Relaxed structures: P42/mnm GeO2(100) on P213 FeSi(100)

3 cells of GeO2(100) on 2 of FeSi(100), with [010] along [010]; the film is strained by +2.0% and +0.0% in the plane and −1.0% along its normal. The learned potential PET-MAD placed the film on the substrate, for up to three pairs of terminations. DFT then relaxed up to 6 Å on each side of the interface, with the rest of the substrate held and the rest of the film rigid, and the same atoms of each slab alone.

The interface (44 Fe, 24 Ge, 48 O and 44 Si atoms), relaxed in r2SCAN+rVV10:
160
Lattice="4.3987 0 0 0 8.7973 0 0 0 56" pbc="T T F"
Si 3.885 1.784 7.369
Fe 1.69 2.608 7.403
Si 3.885 6.183 7.369
Fe 1.69 7.007 7.403
Si 1.798 0.404 8.036
Si 1.798 4.802 8.036
Fe 3.938 3.939 8.246
Fe 3.938 8.338 8.246
Fe 0.479 1.694 9.477
Si 2.604 2.604 9.514
Fe 0.479 6.093 9.477
Si 2.604 7.003 9.514
Si 0.401 3.992 10.34
Si 0.401 8.391 10.34
Fe 2.691 0.493 10.432
Fe 2.691 4.891 10.432
Fe 1.706 2.692 11.63
Fe 1.706 7.09 11.63
Si 3.991 1.797 11.728
Si 3.991 6.195 11.728
Si 1.798 0.401 12.523
Si 1.798 4.8 12.523
Fe 3.902 3.902 12.618
Fe 3.902 8.301 12.618
Fe 0.497 1.703 13.825
Fe 0.497 6.101 13.825
Si 2.601 2.601 13.92
Si 2.601 6.999 13.92
Si 0.401 3.997 14.722
Si 0.401 8.396 14.722
Fe 2.696 0.497 14.818
Fe 2.696 4.895 14.818
Fe 1.703 2.696 16.024
Fe 1.703 7.095 16.024
Si 3.997 1.798 16.119
Si 3.997 6.197 16.119
Si 1.798 0.401 16.922
Si 1.798 4.8 16.922
Fe 3.902 3.902 17.017
Fe 3.902 8.301 17.017
Fe 0.497 1.703 18.223
Fe 0.497 6.101 18.223
Si 2.601 2.601 18.318
Si 2.601 6.999 18.318
Si 0.401 3.997 19.121
Si 0.401 8.396 19.121
Fe 2.696 0.497 19.216
Fe 2.696 4.895 19.216
Fe 1.703 2.696 20.422
Fe 1.703 7.095 20.422
Si 3.997 1.798 20.518
Si 3.997 6.197 20.518
Si 1.798 0.401 21.32
Si 1.798 4.8 21.32
Fe 3.902 3.902 21.416
Fe 3.902 8.301 21.416
Fe 0.497 1.703 22.622
Fe 0.497 6.101 22.622
Si 2.601 2.601 22.717
Si 2.601 6.999 22.717
Si 0.401 3.997 23.52
Si 0.401 8.396 23.52
Fe 2.696 0.497 23.615
Fe 2.696 4.895 23.615
Fe 1.703 2.696 24.821
Fe 1.703 7.095 24.821
Si 3.997 1.798 24.916
Si 3.997 6.197 24.916
Si 1.798 0.402 25.723
Si 1.796 4.806 25.724
Fe 3.894 3.912 25.81
Fe 3.899 8.298 25.815
Fe 0.481 1.71 26.998
Fe 0.501 6.11 27.016
Si 2.591 2.606 27.1
Si 2.606 7.014 27.135
Si 0.389 3.993 27.9
Si 0.407 8.409 27.906
Fe 2.687 0.514 28.036
Fe 2.691 4.912 28.056
Fe 1.685 2.681 29.142
Fe 1.706 7.114 29.219
Si 3.989 1.871 29.321
Si 4.05 6.191 29.28
Si 1.553 0.527 30.123
Si 1.557 4.785 30.093
Fe 3.85 8.328 30.144
Fe 3.866 3.947 30.342
O 2.673 0.756 31.368
O 2.376 4.615 31.516
O 3.09 7.088 31.505
Ge 3.869 5.596 32.298
Ge 4.024 2.749 32.372
Ge 3.954 8.503 32.448
O 0.405 1.24 33.144
O 0.492 7.068 33.181
O 0.36 4.183 33.335
O 2.581 2.696 33.629
O 2.656 5.657 33.766
O 2.649 8.569 33.768
Ge 1.776 1.25 34.557
Ge 1.766 4.189 34.558
Ge 1.762 7.098 34.571
O 0.925 2.695 35.408
O 0.925 5.653 35.446
O 0.892 8.587 35.384
O 3.117 1.256 35.879
O 3.118 4.166 35.878
O 3.11 7.117 35.901
Ge 3.962 2.713 36.736
Ge 3.962 5.645 36.736
Ge 3.962 8.578 36.736
O 0.401 1.25 37.601
O 0.401 4.183 37.601
O 0.401 7.115 37.601
O 2.602 2.717 38.051
O 2.602 5.649 38.051
O 2.602 8.582 38.051
Ge 1.764 1.246 38.915
Ge 1.764 4.178 38.915
Ge 1.764 7.111 38.915
O 0.926 2.71 39.78
O 0.926 5.643 39.78
O 0.926 8.575 39.78
O 3.123 1.245 40.23
O 3.123 4.177 40.23
O 3.123 7.11 40.23
Ge 3.962 2.713 41.092
Ge 3.962 5.645 41.092
Ge 3.962 8.578 41.092
O 0.401 1.25 41.958
O 0.401 4.183 41.958
O 0.401 7.115 41.958
O 2.602 2.717 42.408
O 2.602 5.649 42.408
O 2.602 8.582 42.408
Ge 1.764 1.246 43.271
Ge 1.764 4.178 43.271
Ge 1.764 7.111 43.271
O 0.919 2.713 44.126
O 0.919 5.646 44.126
O 0.919 8.578 44.126
O 3.117 1.248 44.6
O 3.117 4.18 44.6
O 3.117 7.113 44.6
Ge 3.963 2.713 45.448
Ge 3.963 5.645 45.448
Ge 3.963 8.578 45.448
O 0.469 1.247 46.27
O 0.469 4.179 46.27
O 0.469 7.112 46.27
O 2.753 2.714 46.851
O 2.753 5.646 46.851
O 2.753 8.579 46.851
Ge 1.679 1.244 47.636
Ge 1.679 4.176 47.636
Ge 1.679 7.108 47.636
O 1.171 2.71 48.6
O 1.171 5.642 48.6
O 1.171 8.575 48.6

The strained slab of P42/mnm GeO2(100) alone (24 Ge and 48 O atoms), relaxed in r2SCAN+rVV10:
72
Lattice="4.3987 0 0 0 8.7973 0 0 0 30.24" pbc="T T F"
O 3.282 1.384 6.524
O 3.282 4.316 6.524
O 3.282 7.248 6.524
Ge 3.79 2.85 7.488
Ge 3.79 5.782 7.488
Ge 3.791 8.714 7.488
O 0.466 1.387 8.273
O 0.466 4.32 8.274
O 0.466 7.252 8.273
O 2.58 2.853 8.854
O 2.58 5.785 8.855
O 2.58 8.718 8.854
Ge 1.675 1.386 9.675
Ge 1.676 4.319 9.676
Ge 1.676 7.251 9.675
O 0.829 2.854 10.525
O 0.829 5.786 10.524
O 0.829 8.718 10.524
O 3.029 1.387 10.998
O 3.029 4.319 10.999
O 3.029 7.252 10.999
Ge 3.874 2.852 11.852
Ge 3.874 5.785 11.852
Ge 3.874 8.717 11.852
O 0.314 1.389 12.718
O 0.314 4.322 12.718
O 0.314 7.254 12.718
O 2.515 2.856 13.167
O 2.515 5.788 13.167
O 2.515 8.721 13.167
Ge 1.676 1.385 14.031
Ge 1.676 4.318 14.031
Ge 1.676 7.25 14.031
O 0.838 2.85 14.896
O 0.838 5.782 14.896
O 0.838 8.714 14.896
O 3.035 1.384 15.346
O 3.035 4.316 15.346
O 3.035 7.249 15.346
Ge 3.874 2.852 16.208
Ge 3.874 5.785 16.208
Ge 3.874 8.717 16.208
O 0.314 1.389 17.074
O 0.314 4.322 17.074
O 0.314 7.254 17.074
O 2.515 2.856 17.524
O 2.515 5.788 17.524
O 2.515 8.721 17.524
Ge 1.676 1.385 18.387
Ge 1.676 4.318 18.387
Ge 1.676 7.25 18.387
O 0.831 2.853 19.242
O 0.831 5.785 19.242
O 0.831 8.717 19.242
O 3.029 1.387 19.716
O 3.029 4.319 19.716
O 3.029 7.252 19.716
Ge 3.876 2.852 20.564
Ge 3.876 5.784 20.564
Ge 3.876 8.717 20.564
O 0.381 1.386 21.386
O 0.381 4.319 21.386
O 0.381 7.251 21.386
O 2.666 2.853 21.967
O 2.666 5.786 21.967
O 2.666 8.718 21.967
Ge 1.591 1.383 22.752
Ge 1.591 4.315 22.752
Ge 1.591 7.248 22.752
O 1.083 2.849 23.717
O 1.083 5.782 23.717
O 1.083 8.714 23.717
